Relaxed surfaces of AlAgI4 (I-42m)

Miller indices refer to the conventional cell with roughly a = 6.1 Å, c = 11.6 Å. A slab's termination, or an adsorbate's site, needn't be the most stable one. Unless it was free, the lattice is the bulk crystal's, which may come from another functional.

A (001) slab (3 Ag, 3 Al and 12 I atoms), relaxed in r2SCAN+rVV10:
18
Lattice="6.0361 0 0 0 6.0361 0 0 0 29.6913" pbc="T T F"
I 4.637 1.399 7.023
I 1.399 4.637 7.023
Al 0 0 8.638
Ag 3.018 3.018 8.682
I 1.385 1.385 10.283
I 4.651 4.651 10.283
I 4.409 1.627 13.215
I 1.627 4.409 13.215
Ag 0 0 14.846
Al 3.018 3.018 14.846
I 1.627 1.627 16.476
I 4.409 4.409 16.476
I 4.651 1.385 19.409
I 1.385 4.651 19.409
Ag 3.018 3.018 21.009
Al 0 0 21.053
I 1.399 1.399 22.668
I 4.637 4.637 22.668

A (114) slab (5 Ag, 5 Al and 20 I atoms), relaxed in r2SCAN+rVV10 with the first 12 atoms held:
30
Lattice="8.5363 0 0 4.2681 10.4539 0 0 0 28.0173" pbc="T T F"
I 2.309 2.552 12.128
I 6.227 2.552 12.128
Al 4.268 3.482 13.443
Ag 8.536 3.482 13.443
I 8.536 6.297 13.426
I 4.268 6.011 13.628
I 6.227 9.52 14.591
I 10.845 9.52 14.591
I 4.268 2.812 15.89
Al 4.268 10.45 15.907
Ag 8.536 10.45 15.907
I 8.536 2.526 16.092
I 6.242 9.6 6.945
I 10.831 9.6 6.945
Al 8.536 0.116 8.307
I 8.536 2.609 8.329
Ag 8.536 9.712 8.456
I 6.548 6.075 9.622
I 10.525 6.075 9.622
I 4.268 9.842 10.768
Al 8.536 6.941 10.963
Ag 4.268 7.042 11.014
I 8.536 9.503 11.171
I 6.601 5.923 17.155
I 10.472 5.923 17.155
Ag 4.268 7.248 17.647
I 4.268 9.865 18.406
Al 8.536 6.927 18.552
I 8.536 9.487 18.565
I 8.536 6.103 20.894

A (112) slab (5 Ag, 5 Al and 20 I atoms), relaxed in r2SCAN+rVV10 with the first 12 atoms held:
30
Lattice="7.3914 0 0 0 8.5363 0 0 0 31.7987" pbc="T T F"
I 5.111 4.268 14.145
I 1.147 1.959 14.169
I 1.147 6.577 14.169
I 4.909 0 14.43
Al 2.462 0 15.1
Ag 2.462 4.268 15.1
I 2.646 0 17.629
I 6.074 2.309 17.654
I 6.074 6.227 17.654
I 2.444 4.268 17.915
Ag 7.389 0 18.584
Al 7.389 4.268 18.584
I 6.232 1.984 6.915
I 6.232 6.552 6.915
I 2.539 0 7.174
Al 0.158 0 7.917
Ag 6.792 4.268 8.337
I 0.205 0 10.484
I 3.697 2.295 10.585
I 3.697 6.242 10.585
I 0.055 4.268 10.98
Ag 5.008 0 11.609
Al 4.952 4.268 11.598
I 0.137 4.268 21.141
Ag 4.801 4.268 21.221
I 3.39 1.935 21.256
I 3.39 6.601 21.256
I 7.201 0 21.418
Al 4.787 0 22.256
I 4.79 0 24.735

A (001) slab (4 Ag, 4 Al and 16 I atoms), relaxed in r2SCAN+rVV10 with the first 8 atoms held:
24
Lattice="6.0361 0 0 0 6.0361 0 0 0 35.7258" pbc="T T F"
Ag 0 0 14.846
Al 3.018 3.018 14.846
I 1.633 1.633 16.457
I 4.403 4.403 16.457
I 4.651 1.385 19.269
I 1.385 4.651 19.269
Al 0 0 20.88
Ag 3.018 3.018 20.88
I 4.637 1.399 7.023
I 1.399 4.637 7.023
Al 0 0 8.638
Ag 3.018 3.018 8.682
I 1.385 1.385 10.283
I 4.651 4.651 10.283
I 4.409 1.627 13.215
I 1.627 4.409 13.215
I 1.391 1.391 22.511
I 4.645 4.645 22.511
I 4.403 1.633 25.443
I 1.633 4.403 25.443
Ag 0 0 27.044
Al 3.018 3.018 27.088
I 1.619 1.619 28.703
I 4.417 4.417 28.703
